Relaxed structures from a DFT study of these cases:
- MoCl5 adsorbed on a full inhibitor layer of 1,3-dimethylimidazol-2-ylidene (bound by IMe → C5H7N2* + ½ H2; 3.4 per nm²) on bare TiN(100)
- MoCl5 adsorbed on a full inhibitor layer of 1,3-dimethylimidazol-2-ylidene (bound by IMe → C5H7N2* + ½ H2; 3.4 per nm²), less one molecule per cell, on bare TiN(100)

They can include metastable forms and reference structures, such as a clean host or a free molecule. Learned potentials proposed many of the starting structures, and made any amorphous part.

A slab (C30Cl5H42MoN92Ti80, net moment 3 μB), relaxed in r2SCAN+rVV10 with the first 80 atoms held:
250
Lattice="13.3585 0 0 0 13.3585 0 0 0 27.5" pbc="T T F"
N 0 0 6
N 6.679 0 6
Ti 4.676 0.668 6
Ti 11.355 0.668 6
N 2.672 1.336 6
N 9.351 1.336 6
Ti 0.668 2.004 6
Ti 7.347 2.004 6
N 5.343 2.672 6
N 12.023 2.672 6
Ti 3.34 3.34 6
Ti 10.019 3.34 6
N 1.336 4.008 6
N 8.015 4.008 6
Ti 6.011 4.676 6
Ti 12.691 4.676 6
N 4.008 5.343 6
N 10.687 5.343 6
Ti 2.004 6.011 6
Ti 8.683 6.011 6
N 0 6.679 6
N 6.679 6.679 6
Ti 4.676 7.347 6
Ti 11.355 7.347 6
N 2.672 8.015 6
N 9.351 8.015 6
Ti 0.668 8.683 6
Ti 7.347 8.683 6
N 5.343 9.351 6
N 12.023 9.351 6
Ti 3.34 10.019 6
Ti 10.019 10.019 6
N 1.336 10.687 6
N 8.015 10.687 6
Ti 6.011 11.355 6
Ti 12.691 11.355 6
N 4.008 12.023 6
N 10.687 12.023 6
Ti 2.004 12.691 6
Ti 8.683 12.691 6
Ti 0 0 8.112
Ti 6.679 0 8.112
N 4.676 0.668 8.112
N 11.355 0.668 8.112
Ti 2.672 1.336 8.112
Ti 9.351 1.336 8.112
N 0.668 2.004 8.112
N 7.347 2.004 8.112
Ti 5.343 2.672 8.112
Ti 12.023 2.672 8.112
N 3.34 3.34 8.112
N 10.019 3.34 8.112
Ti 1.336 4.008 8.112
Ti 8.015 4.008 8.112
N 6.011 4.676 8.112
N 12.691 4.676 8.112
Ti 4.008 5.343 8.112
Ti 10.687 5.343 8.112
N 2.004 6.011 8.112
N 8.683 6.011 8.112
Ti 0 6.679 8.112
Ti 6.679 6.679 8.112
N 4.676 7.347 8.112
N 11.355 7.347 8.112
Ti 2.672 8.015 8.112
Ti 9.351 8.015 8.112
N 0.668 8.683 8.112
N 7.347 8.683 8.112
Ti 5.343 9.351 8.112
Ti 12.023 9.351 8.112
N 3.34 10.019 8.112
N 10.019 10.019 8.112
Ti 1.336 10.687 8.112
Ti 8.015 10.687 8.112
N 6.011 11.355 8.112
N 12.691 11.355 8.112
Ti 4.008 12.023 8.112
Ti 10.687 12.023 8.112
N 2.004 12.691 8.112
N 8.683 12.691 8.112
Ti 4.702 0.647 10.23
Ti 11.379 0.65 10.236
N 2.672 1.333 10.238
N 9.35 1.341 10.236
Ti 0.638 2.015 10.239
Ti 7.309 1.995 10.226
N 5.335 2.668 10.241
N 12.022 2.672 10.234
Ti 3.36 3.362 10.23
Ti 10.057 3.359 10.234
N 1.336 4 10.231
N 8.014 4.004 10.24
Ti 5.986 4.681 10.245
Ti 12.696 4.675 10.242
Ti 1.999 5.985 10.242
Ti 8.658 6.022 10.232
N 6.677 6.679 10.249
Ti 4.694 7.328 10.246
Ti 11.367 7.32 10.234
N 2.676 8.013 10.248
N 9.35 8.023 10.242
Ti 0.673 8.704 10.238
Ti 7.321 8.693 10.239
N 5.342 9.346 10.242
N 12.022 9.353 10.24
Ti 3.363 10.041 10.234
Ti 10.015 10.048 10.231
N 1.343 10.684 10.239
N 8.012 10.684 10.229
Ti 6.015 11.36 10.243
Ti 12.702 11.379 10.236
N 4.008 12.025 10.24
N 10.688 12.029 10.23
Ti 1.99 12.663 10.243
Ti 8.669 12.676 10.226
N 6.685 13.354 10.247
N 0.008 0.006 10.255
N 4.002 5.348 10.255
N 10.683 5.348 10.262
N 0.007 6.684 10.266
Ti 2.668 1.328 12.207
Ti 9.351 1.347 12.212
Ti 8.02 4.011 12.223
Ti 2.658 8.011 12.231
Ti 9.355 8.021 12.236
Ti 12.035 9.351 12.232
N 4.675 0.656 12.34
N 11.341 0.686 12.333
N 0.678 1.984 12.323
N 3.324 3.322 12.305
N 12.686 4.689 12.317
N 8.668 6.016 12.33
N 4.656 7.337 12.343
N 11.349 7.371 12.339
N 7.359 8.684 12.329
N 3.354 10 12.32
N 10.033 10.016 12.343
N 6.012 11.351 12.33
N 12.693 11.352 12.332
N 2.009 12.711 12.346
N 8.698 12.712 12.294
Ti 6.692 0 12.441
Ti 13.344 0.001 12.432
N 7.357 2.013 12.367
Ti 5.34 2.67 12.417
Ti 12.018 2.678 12.373
N 10.005 3.342 12.357
Ti 1.331 4.008 12.393
N 6.02 4.662 12.354
Ti 4.006 5.329 12.429
Ti 10.675 5.362 12.355
N 2.004 6.014 12.358
Ti 6.671 6.664 12.415
Ti 13.346 6.679 12.368
N 0.673 8.688 12.356
Ti 5.356 9.322 12.43
Ti 1.356 10.707 12.385
Ti 8.031 10.7 12.355
Ti 4.022 12.008 12.426
Ti 10.697 12.036 12.396
H 8.494 8.29 14.444
C 1.234 3.804 14.531
H 12.496 10.483 14.493
C 8.002 10.929 14.539
C 5.01 2.653 14.59
C 12.253 2.875 14.566
C 5.438 9.138 14.602
C 1.673 10.778 14.579
C 3.912 11.9 14.616
C 10.713 12.194 14.572
C 6.971 13.224 14.644
H 10.05 1.326 14.745
H 7.359 4.363 14.659
C 4.06 4.998 14.683
C 6.526 6.857 14.667
H 3.212 7.472 14.69
C 13.007 13.245 14.711
H 2.088 0.776 14.765
H 4.36 1.795 14.808
H 1.992 3.069 14.803
H 7.644 0.686 14.931
Cl 10.332 5.614 14.893
Cl 13.341 6.682 14.947
H 10.125 8.903 14.936
H 9.822 12.747 14.877
H 1.526 4.746 14.985
H 4.413 9.212 14.974
H 5.96 10.02 14.967
H 10.585 11.195 14.994
H 4.839 11.497 15.019
H 3.857 12.935 14.967
H 5.959 2.436 15.095
H 9.381 2.959 15.053
H 6.022 0.06 15.152
N 13.337 3.422 15.153
C 9.077 8.79 15.219
H 12.749 8.844 15.205
N 2.807 11.162 15.219
N 7.529 11.996 15.227
N 4.419 3.814 15.251
N 6.06 7.991 15.256
N 11.849 12.792 15.261
C 10.03 2.171 15.434
C 12.851 9.916 15.35
N 8.464 10.077 15.489
N 11.377 2.666 15.59
N 0.877 10.284 15.557
C 7.386 4.717 15.689
N 3.615 5.739 15.738
N 6.931 6.089 15.719
C 3.12 7.098 15.708
N 0.392 0.241 15.8
C 1.739 0.752 15.795
H 2.081 7.128 16.023
H 8.389 4.651 16.102
H 9.045 8.176 16.113
H 1.773 1.752 16.224
H 12.273 10.197 16.225
H 6.703 4.105 16.276
H 2.384 0.089 16.37
H 9.663 1.822 16.398
H 3.723 7.72 16.365
C 13.126 3.615 16.507
C 4.169 3.819 16.61
C 6.2 7.933 16.627
C 2.721 10.868 16.569
C 7.705 11.808 16.586
C 11.877 12.865 16.638
C 11.878 3.128 16.782
C 1.499 10.314 16.783
C 8.298 10.597 16.752
C 3.662 5.034 16.918
Mo 11.848 5.897 16.879
C 6.75 6.733 16.922
C 13.08 0.016 16.981
H 4.391 2.965 17.227
H 0.556 3.937 17.166
H 3.528 11.088 17.246
H 11.046 12.525 17.235
H 5.903 8.753 17.258
H 7.394 12.547 17.304
Cl 11.25 8.104 17.5
H 8.616 10.062 17.631
H 11.354 3.014 17.714
H 1.021 9.936 17.672
H 3.311 5.455 17.846
H 0.16 0.235 17.939
H 7.051 6.286 17.855
Cl 10.092 5.135 18.33
Cl 0.267 6.028 18.482

A slab (C25Cl5H35MoN90Ti80, net moment 0.9 μB), relaxed in r2SCAN+rVV10 with the first 80 atoms held:
236
Lattice="13.3585 0 0 0 13.3585 0 0 0 25" pbc="T T F"
N 0 0 6
N 6.679 0 6
Ti 4.676 0.668 6
Ti 11.355 0.668 6
N 2.672 1.336 6
N 9.351 1.336 6
Ti 0.668 2.004 6
Ti 7.347 2.004 6
N 5.343 2.672 6
N 12.023 2.672 6
Ti 3.34 3.34 6
Ti 10.019 3.34 6
N 1.336 4.008 6
N 8.015 4.008 6
Ti 6.011 4.676 6
Ti 12.691 4.676 6
N 4.008 5.343 6
N 10.687 5.343 6
Ti 2.004 6.011 6
Ti 8.683 6.011 6
N 0 6.679 6
N 6.679 6.679 6
Ti 4.676 7.347 6
Ti 11.355 7.347 6
N 2.672 8.015 6
N 9.351 8.015 6
Ti 0.668 8.683 6
Ti 7.347 8.683 6
N 5.343 9.351 6
N 12.023 9.351 6
Ti 3.34 10.019 6
Ti 10.019 10.019 6
N 1.336 10.687 6
N 8.015 10.687 6
Ti 6.011 11.355 6
Ti 12.691 11.355 6
N 4.008 12.023 6
N 10.687 12.023 6
Ti 2.004 12.691 6
Ti 8.683 12.691 6
Ti 0 0 8.112
Ti 6.679 0 8.112
N 4.676 0.668 8.112
N 11.355 0.668 8.112
Ti 2.672 1.336 8.112
Ti 9.351 1.336 8.112
N 0.668 2.004 8.112
N 7.347 2.004 8.112
Ti 5.343 2.672 8.112
Ti 12.023 2.672 8.112
N 3.34 3.34 8.112
N 10.019 3.34 8.112
Ti 1.336 4.008 8.112
Ti 8.015 4.008 8.112
N 6.011 4.676 8.112
N 12.691 4.676 8.112
Ti 4.008 5.343 8.112
Ti 10.687 5.343 8.112
N 2.004 6.011 8.112
N 8.683 6.011 8.112
Ti 0 6.679 8.112
Ti 6.679 6.679 8.112
N 4.676 7.347 8.112
N 11.355 7.347 8.112
Ti 2.672 8.015 8.112
Ti 9.351 8.015 8.112
N 0.668 8.683 8.112
N 7.347 8.683 8.112
Ti 5.343 9.351 8.112
Ti 12.023 9.351 8.112
N 3.34 10.019 8.112
N 10.019 10.019 8.112
Ti 1.336 10.687 8.112
Ti 8.015 10.687 8.112
N 6.011 11.355 8.112
N 12.691 11.355 8.112
Ti 4.008 12.023 8.112
Ti 10.687 12.023 8.112
N 2.004 12.691 8.112
N 8.683 12.691 8.112
N 0.007 0 10.244
N 6.686 0.009 10.234
Ti 4.685 0.654 10.228
Ti 11.379 0.655 10.242
N 2.667 1.329 10.242
N 9.353 1.338 10.239
Ti 0.647 2.002 10.243
Ti 7.312 2.008 10.213
N 5.33 2.672 10.241
N 12.019 2.658 10.25
Ti 3.351 3.358 10.222
Ti 10.042 3.362 10.239
N 1.333 3.993 10.229
Ti 12.691 4.64 10.222
Ti 6.006 4.671 10.244
N 4.011 5.34 10.223
Ti 2.015 5.971 10.213
N -0.001 6.68 10.229
Ti 4.68 7.317 10.219
Ti 11.314 7.327 10.211
N 2.676 8.013 10.229
Ti 0.68 8.714 10.23
Ti 7.379 8.697 10.249
N 5.349 9.352 10.237
N 12.019 9.351 10.233
Ti 10.002 10.048 10.239
Ti 3.334 10.058 10.218
N 1.335 10.686 10.241
Ti 6.023 11.385 10.23
Ti 12.701 11.379 10.239
N 4.007 12.029 10.239
N 10.689 12.026 10.238
Ti 8.675 12.666 10.236
N 8.019 4.011 10.268
N 10.683 5.343 10.271
N 6.685 6.684 10.273
N 9.348 8.021 10.275
N 8.007 10.691 10.275
Ti 1.988 12.658 10.251
Ti 8.683 6.018 10.352
Ti 2.664 1.322 12.223
Ti 9.365 1.327 12.212
Ti 0.016 6.678 12.198
Ti 2.668 8.007 12.21
Ti 12.051 9.348 12.212
Ti 5.338 9.351 12.21
N 0.681 1.986 12.35
N 7.338 2.024 12.28
N 3.308 3.323 12.298
N 10.036 3.326 12.342
N 6.004 4.665 12.316
N 12.716 4.672 12.272
N 1.988 6.018 12.337
N 4.657 7.359 12.33
N 11.386 7.363 12.284
N 3.36 9.99 12.307
N 10.026 10.054 12.299
N 12.696 11.322 12.33
N 5.998 11.37 12.313
N 8.698 12.704 12.331
Ti 6.676 0.042 12.388
N 4.66 0.669 12.359
N 11.341 0.666 12.35
Ti 5.307 2.696 12.428
Ti 12.04 2.652 12.417
Ti 1.317 3.996 12.412
Ti 8.012 3.958 12.375
Ti 3.969 5.341 12.352
Ti 10.721 5.353 12.433
N 8.682 6.016 12.395
Ti 6.63 6.696 12.379
Ti 9.37 8.057 12.422
N 0.668 8.661 12.371
N 7.336 8.711 12.382
Ti 1.371 10.66 12.397
Ti 4.011 12.014 12.417
Ti 10.686 12.009 12.428
N 2.014 12.69 12.364
Ti 13.341 13.329 12.395
Ti 7.956 10.745 12.47
C 7.077 0.313 14.507
C 3.984 5.129 14.548
C 4.963 2.812 14.613
C 1.105 4.088 14.593
Mo 8.903 6.102 14.577
C 1.763 10.565 14.626
C 4.063 11.623 14.607
C 10.87 11.917 14.613
C 13.109 13.081 14.607
H 7.764 1.144 14.684
H 10.241 1.166 14.667
C 12.332 2.74 14.67
H 2.184 7.27 14.671
H 12.547 9.885 14.692
H 1.67 1.668 14.817
Cl 8.092 3.822 14.806
H 0.984 5.152 14.84
Cl 11.204 5.475 14.816
Cl 6.516 6.569 14.791
H 3.839 7.95 14.848
Cl 9.791 8.361 14.792
H 4.91 10.936 14.753
C 7.585 11.246 14.825
H 2.564 0.124 14.908
H 6.118 0.613 14.942
H 4.244 2.018 14.865
H 10.759 10.876 14.932
H 7.179 8.777 15.027
H 5.888 2.58 15.14
H 2.029 3.769 15.084
H 10.016 12.439 15.051
N 4.459 4.05 15.21
H 13.22 8.305 15.183
N 2.897 10.994 15.246
H 4.318 12.513 15.197
N 12.083 12.452 15.236
N 0.019 3.379 15.256
C 3.075 7.316 15.307
N 7.514 12.527 15.28
C 1.85 0.773 15.412
N 3.591 5.985 15.529
C 13.105 9.354 15.462
N 0.597 0.074 15.612
N 1.029 10.007 15.632
C 10.339 1.591 15.665
N 11.584 2.317 15.727
H 9.506 2.254 15.878
C 7.165 9.148 16.038
N 7.6 10.518 15.981
H 2.79 7.754 16.261
H 10.36 0.771 16.381
H 2.251 1.076 16.379
H 6.136 9.114 16.411
H 12.536 9.414 16.388
C 13.261 3.378 16.63
C 4.391 4.243 16.573
C 2.857 10.714 16.597
C 12.296 12.414 16.601
H 7.803 8.526 16.663
C 7.558 12.588 16.657
C 3.845 5.465 16.778
C 1.679 10.093 16.843
C 0.118 13.035 16.838
C 12.125 2.709 16.928
Cl 8.885 6.119 17.018
C 7.607 11.312 17.101
H 7.518 0.172 17.176
H 4.756 3.506 17.267
H 0.635 3.858 17.255
H 3.667 10.988 17.251
H 11.583 11.961 17.268
H 3.636 6.01 17.682
H 1.242 9.726 17.756
H 0.651 13.229 17.753
H 11.655 2.478 17.868
H 7.611 10.888 18.092

A slab (C25Cl5H35MoN90Ti80, net moment 0.9 μB), relaxed in r2SCAN+rVV10 with the first 80 atoms held:
236
Lattice="13.3585 0 0 0 13.3585 0 0 0 25" pbc="T T F"
N 0 0 6
N 6.679 0 6
Ti 4.676 0.668 6
Ti 11.355 0.668 6
N 2.672 1.336 6
N 9.351 1.336 6
Ti 0.668 2.004 6
Ti 7.347 2.004 6
N 5.343 2.672 6
N 12.023 2.672 6
Ti 3.34 3.34 6
Ti 10.019 3.34 6
N 1.336 4.008 6
N 8.015 4.008 6
Ti 6.011 4.676 6
Ti 12.691 4.676 6
N 4.008 5.343 6
N 10.687 5.343 6
Ti 2.004 6.011 6
Ti 8.683 6.011 6
N 0 6.679 6
N 6.679 6.679 6
Ti 4.676 7.347 6
Ti 11.355 7.347 6
N 2.672 8.015 6
N 9.351 8.015 6
Ti 0.668 8.683 6
Ti 7.347 8.683 6
N 5.343 9.351 6
N 12.023 9.351 6
Ti 3.34 10.019 6
Ti 10.019 10.019 6
N 1.336 10.687 6
N 8.015 10.687 6
Ti 6.011 11.355 6
Ti 12.691 11.355 6
N 4.008 12.023 6
N 10.687 12.023 6
Ti 2.004 12.691 6
Ti 8.683 12.691 6
Ti 0 0 8.112
Ti 6.679 0 8.112
N 4.676 0.668 8.112
N 11.355 0.668 8.112
Ti 2.672 1.336 8.112
Ti 9.351 1.336 8.112
N 0.668 2.004 8.112
N 7.347 2.004 8.112
Ti 5.343 2.672 8.112
Ti 12.023 2.672 8.112
N 3.34 3.34 8.112
N 10.019 3.34 8.112
Ti 1.336 4.008 8.112
Ti 8.015 4.008 8.112
N 6.011 4.676 8.112
N 12.691 4.676 8.112
Ti 4.008 5.343 8.112
Ti 10.687 5.343 8.112
N 2.004 6.011 8.112
N 8.683 6.011 8.112
Ti 0 6.679 8.112
Ti 6.679 6.679 8.112
N 4.676 7.347 8.112
N 11.355 7.347 8.112
Ti 2.672 8.015 8.112
Ti 9.351 8.015 8.112
N 0.668 8.683 8.112
N 7.347 8.683 8.112
Ti 5.343 9.351 8.112
Ti 12.023 9.351 8.112
N 3.34 10.019 8.112
N 10.019 10.019 8.112
Ti 1.336 10.687 8.112
Ti 8.015 10.687 8.112
N 6.011 11.355 8.112
N 12.691 11.355 8.112
Ti 4.008 12.023 8.112
Ti 10.687 12.023 8.112
N 2.004 12.691 8.112
N 8.683 12.691 8.112
N 0.007 0 10.243
N 6.686 0.009 10.234
Ti 4.685 0.655 10.229
Ti 11.378 0.655 10.242
N 2.667 1.329 10.242
N 9.353 1.339 10.24
Ti 0.647 2.002 10.243
Ti 7.312 2.009 10.214
N 5.33 2.672 10.242
N 12.019 2.659 10.248
Ti 3.35 3.357 10.222
Ti 10.041 3.361 10.239
N 1.333 3.994 10.23
Ti 12.691 4.64 10.221
Ti 6.005 4.671 10.244
N 4.011 5.339 10.223
Ti 2.015 5.971 10.213
N 13.357 6.68 10.229
Ti 4.679 7.318 10.219
Ti 11.313 7.326 10.211
N 2.676 8.013 10.229
Ti 0.681 8.714 10.23
Ti 7.378 8.697 10.25
N 5.349 9.353 10.236
N 12.019 9.351 10.234
Ti 10.001 10.048 10.24
Ti 3.334 10.057 10.218
N 1.335 10.686 10.241
Ti 6.022 11.384 10.23
Ti 12.702 11.379 10.238
N 4.008 12.029 10.239
N 10.689 12.026 10.239
Ti 8.675 12.667 10.237
N 8.018 4.011 10.268
N 10.683 5.342 10.27
N 6.685 6.684 10.273
N 9.347 8.021 10.276
N 8.006 10.691 10.276
Ti 1.989 12.657 10.251
Ti 8.682 6.018 10.353
Ti 2.661 1.321 12.224
Ti 9.367 1.33 12.215
Ti 0.014 6.679 12.198
Ti 2.668 8.005 12.21
Ti 12.051 9.35 12.211
Ti 5.337 9.354 12.21
N 11.342 0.665 12.349
N 0.682 1.985 12.349
N 7.338 2.025 12.28
N 3.308 3.324 12.299
N 10.034 3.328 12.345
N 6.003 4.665 12.317
N 12.716 4.672 12.271
N 1.988 6.018 12.337
N 4.655 7.36 12.328
N 11.387 7.363 12.285
N 3.36 9.991 12.307
N 10.027 10.054 12.297
N 12.696 11.322 12.329
N 5.998 11.369 12.316
N 8.698 12.705 12.332
Ti 6.679 0.04 12.388
N 4.659 0.67 12.359
Ti 12.046 2.65 12.412
Ti 5.304 2.695 12.429
Ti 1.319 3.998 12.413
Ti 8.008 3.961 12.376
Ti 3.971 5.34 12.352
Ti 10.722 5.346 12.428
N 8.681 6.017 12.395
Ti 6.631 6.699 12.38
Ti 9.37 8.055 12.424
N 0.667 8.661 12.371
N 7.335 8.712 12.383
Ti 1.372 10.66 12.397
Ti 4.012 12.013 12.418
Ti 10.684 12.01 12.427
N 2.013 12.689 12.364
Ti 13.34 13.328 12.394
Ti 7.954 10.743 12.468
C 7.065 0.312 14.508
C 3.984 5.13 14.547
H 10.306 1.079 14.65
C 4.955 2.81 14.614
C 1.099 4.098 14.597
Mo 8.896 6.113 14.576
C 1.76 10.562 14.627
C 4.06 11.621 14.61
C 10.875 11.907 14.615
C 13.11 13.078 14.605
H 7.733 1.158 14.692
C 12.333 2.741 14.658
H 2.182 7.271 14.676
H 12.551 9.88 14.682
H 1.673 1.685 14.833
Cl 8.072 3.839 14.808
H 0.969 5.164 14.835
Cl 11.192 5.473 14.812
Cl 6.512 6.591 14.793
H 3.839 7.951 14.833
Cl 9.79 8.368 14.793
H 4.905 10.933 14.755
C 7.589 11.251 14.836
H 2.55 0.128 14.873
H 6.096 0.59 14.934
H 4.228 2.023 14.86
H 10.788 10.859 14.914
H 5.874 2.567 15.148
H 2.019 3.789 15.101
H 7.177 8.784 15.069
H 10.016 12.403 15.073
N 4.459 4.051 15.21
H 13.213 8.301 15.192
N 2.893 10.993 15.248
H 4.315 12.51 15.202
N 12.084 12.453 15.237
N 0.009 3.388 15.254
C 3.079 7.319 15.304
N 7.523 12.535 15.281
C 1.852 0.773 15.404
N 3.596 5.989 15.527
C 13.099 9.353 15.461
N 0.597 0.078 15.61
C 10.338 1.579 15.617
N 1.024 10.006 15.633
H 9.492 2.25 15.731
N 11.576 2.313 15.705
N 7.624 10.532 15.998
C 7.184 9.164 16.076
H 2.805 7.764 16.257
H 10.315 0.813 16.391
H 2.273 1.047 16.372
H 12.522 9.422 16.381
H 6.161 9.141 16.469
C 13.234 3.39 16.625
C 4.394 4.247 16.573
C 2.851 10.714 16.599
C 12.294 12.426 16.603
H 7.829 8.544 16.697
C 7.59 12.608 16.657
C 3.848 5.471 16.777
C 1.672 10.092 16.845
C 0.115 13.048 16.838
C 12.097 2.715 16.911
Cl 8.883 6.113 17.018
C 7.648 11.337 17.112
H 7.551 0.197 17.169
H 4.758 3.512 17.268
H 0.595 3.879 17.259
H 3.66 10.989 17.255
H 11.579 11.978 17.272
H 3.647 6.019 17.68
H 11.617 2.483 17.846
H 1.233 9.727 17.757
H 0.645 13.251 17.752
H 7.668 10.924 18.106

A slab (C25Cl5H35MoN90Ti80, net moment 0.9 μB), relaxed in r2SCAN+rVV10 with the first 80 atoms held:
236
Lattice="13.3585 0 0 0 13.3585 0 0 0 25" pbc="T T F"
N 0 0 6
N 6.679 0 6
Ti 4.676 0.668 6
Ti 11.355 0.668 6
N 2.672 1.336 6
N 9.351 1.336 6
Ti 0.668 2.004 6
Ti 7.347 2.004 6
N 5.343 2.672 6
N 12.023 2.672 6
Ti 3.34 3.34 6
Ti 10.019 3.34 6
N 1.336 4.008 6
N 8.015 4.008 6
Ti 6.011 4.676 6
Ti 12.691 4.676 6
N 4.008 5.343 6
N 10.687 5.343 6
Ti 2.004 6.011 6
Ti 8.683 6.011 6
N 0 6.679 6
N 6.679 6.679 6
Ti 4.676 7.347 6
Ti 11.355 7.347 6
N 2.672 8.015 6
N 9.351 8.015 6
Ti 0.668 8.683 6
Ti 7.347 8.683 6
N 5.343 9.351 6
N 12.023 9.351 6
Ti 3.34 10.019 6
Ti 10.019 10.019 6
N 1.336 10.687 6
N 8.015 10.687 6
Ti 6.011 11.355 6
Ti 12.691 11.355 6
N 4.008 12.023 6
N 10.687 12.023 6
Ti 2.004 12.691 6
Ti 8.683 12.691 6
Ti 0 0 8.112
Ti 6.679 0 8.112
N 4.676 0.668 8.112
N 11.355 0.668 8.112
Ti 2.672 1.336 8.112
Ti 9.351 1.336 8.112
N 0.668 2.004 8.112
N 7.347 2.004 8.112
Ti 5.343 2.672 8.112
Ti 12.023 2.672 8.112
N 3.34 3.34 8.112
N 10.019 3.34 8.112
Ti 1.336 4.008 8.112
Ti 8.015 4.008 8.112
N 6.011 4.676 8.112
N 12.691 4.676 8.112
Ti 4.008 5.343 8.112
Ti 10.687 5.343 8.112
N 2.004 6.011 8.112
N 8.683 6.011 8.112
Ti 0 6.679 8.112
Ti 6.679 6.679 8.112
N 4.676 7.347 8.112
N 11.355 7.347 8.112
Ti 2.672 8.015 8.112
Ti 9.351 8.015 8.112
N 0.668 8.683 8.112
N 7.347 8.683 8.112
Ti 5.343 9.351 8.112
Ti 12.023 9.351 8.112
N 3.34 10.019 8.112
N 10.019 10.019 8.112
Ti 1.336 10.687 8.112
Ti 8.015 10.687 8.112
N 6.011 11.355 8.112
N 12.691 11.355 8.112
Ti 4.008 12.023 8.112
Ti 10.687 12.023 8.112
N 2.004 12.691 8.112
N 8.683 12.691 8.112
N 0.007 0 10.243
N 6.686 0.009 10.235
Ti 4.685 0.654 10.229
Ti 11.379 0.655 10.243
N 2.668 1.329 10.242
N 9.353 1.338 10.24
Ti 0.647 2.003 10.243
Ti 7.312 2.008 10.214
N 5.331 2.672 10.242
N 12.019 2.659 10.25
Ti 3.351 3.358 10.222
Ti 10.042 3.362 10.238
N 1.333 3.994 10.229
Ti 12.692 4.64 10.221
Ti 6.006 4.671 10.244
N 4.012 5.339 10.223
Ti 2.015 5.971 10.213
N -0.001 6.68 10.229
Ti 4.68 7.318 10.219
Ti 11.314 7.327 10.211
N 2.676 8.013 10.229
Ti 0.68 8.714 10.23
Ti 7.379 8.697 10.249
N 5.349 9.353 10.237
N 12.019 9.351 10.233
Ti 10.002 10.049 10.239
Ti 3.334 10.058 10.218
N 1.335 10.686 10.241
Ti 6.023 11.384 10.23
Ti 12.702 11.379 10.239
N 4.007 12.029 10.239
N 10.689 12.026 10.238
Ti 8.674 12.667 10.236
N 8.019 4.011 10.268
N 10.683 5.343 10.271
N 6.686 6.684 10.274
N 9.348 8.021 10.277
N 8.007 10.691 10.275
Ti 1.988 12.658 10.251
Ti 8.682 6.017 10.351
Ti 2.664 1.322 12.224
Ti 9.364 1.328 12.212
Ti 0.016 6.678 12.198
Ti 2.668 8.008 12.209
Ti 12.051 9.348 12.212
Ti 5.338 9.352 12.21
N 0.681 1.986 12.349
N 7.338 2.024 12.28
N 3.308 3.323 12.298
N 10.036 3.327 12.342
N 6.005 4.665 12.317
N 12.717 4.672 12.271
N 1.989 6.019 12.337
N 4.657 7.36 12.329
N 11.387 7.362 12.284
N 3.36 9.99 12.306
N 10.026 10.053 12.299
N 12.697 11.322 12.329
N 5.998 11.37 12.314
N 8.697 12.704 12.332
Ti 6.676 0.039 12.39
N 4.66 0.669 12.359
N 11.341 0.666 12.35
Ti 5.308 2.696 12.428
Ti 12.04 2.651 12.417
Ti 1.318 3.996 12.411
Ti 8.013 3.96 12.374
Ti 3.969 5.342 12.351
Ti 10.724 5.351 12.428
N 8.682 6.016 12.396
Ti 6.63 6.696 12.379
Ti 9.37 8.056 12.426
N 0.668 8.662 12.371
N 7.335 8.712 12.382
Ti 1.371 10.662 12.397
Ti 4.009 12.015 12.418
Ti 10.686 12.01 12.427
N 2.014 12.691 12.365
Ti 13.342 13.33 12.394
Ti 7.956 10.743 12.469
C 7.07 0.311 14.511
C 3.985 5.128 14.547
C 4.962 2.811 14.614
C 1.107 4.086 14.592
Mo 8.903 6.108 14.575
C 1.764 10.568 14.627
C 4.065 11.621 14.607
C 10.871 11.921 14.613
C 13.109 13.087 14.605
H 7.746 1.151 14.691
H 10.229 1.184 14.67
C 12.33 2.742 14.671
H 2.181 7.271 14.675
H 12.554 9.891 14.684
H 4.91 10.931 14.749
H 1.666 1.649 14.762
Cl 8.091 3.826 14.804
H 0.99 5.151 14.84
Cl 11.203 5.476 14.812
Cl 6.517 6.576 14.793
H 3.839 7.947 14.839
Cl 9.793 8.363 14.796
C 7.59 11.247 14.83
H 6.107 0.596 14.947
H 4.246 2.015 14.867
H 10.759 10.881 14.935
H 2.584 0.129 14.963
H 10.018 12.446 15.049
H 5.889 2.582 15.139
H 2.029 3.763 15.082
H 7.181 8.775 15.056
N 4.455 4.048 15.21
H 13.209 8.312 15.201
N 2.899 10.994 15.246
H 4.325 12.508 15.198
N 12.085 12.456 15.235
N 0.018 3.382 15.256
C 3.076 7.316 15.305
N 7.525 12.529 15.281
C 1.844 0.791 15.41
N 3.589 5.985 15.527
C 13.101 9.366 15.465
N 0.595 0.086 15.61
N 1.029 10.012 15.633
C 10.336 1.599 15.67
N 11.58 2.326 15.729
H 9.503 2.258 15.897
N 7.629 10.523 15.989
C 7.182 9.157 16.063
H 2.798 7.758 16.259
H 10.364 0.772 16.378
H 2.209 1.156 16.369
H 6.157 9.137 16.447
H 12.528 9.446 16.387
C 13.257 3.389 16.628
C 4.382 4.239 16.573
C 2.858 10.716 16.598
C 12.298 12.421 16.601
H 7.821 8.537 16.688
C 7.598 12.596 16.658
C 3.836 5.463 16.777
C 1.679 10.097 16.844
C 0.117 13.046 16.837
C 12.119 2.725 16.928
Cl 8.894 6.115 17.017
C 7.659 11.322 17.106
H 7.563 0.182 17.174
H 4.738 3.499 17.268
H 0.63 3.875 17.252
H 3.669 10.989 17.252
H 11.584 11.968 17.268
H 3.629 6.009 17.681
H 1.24 9.732 17.757
H 0.649 13.244 17.752
H 11.646 2.502 17.869
H 7.689 10.902 18.097
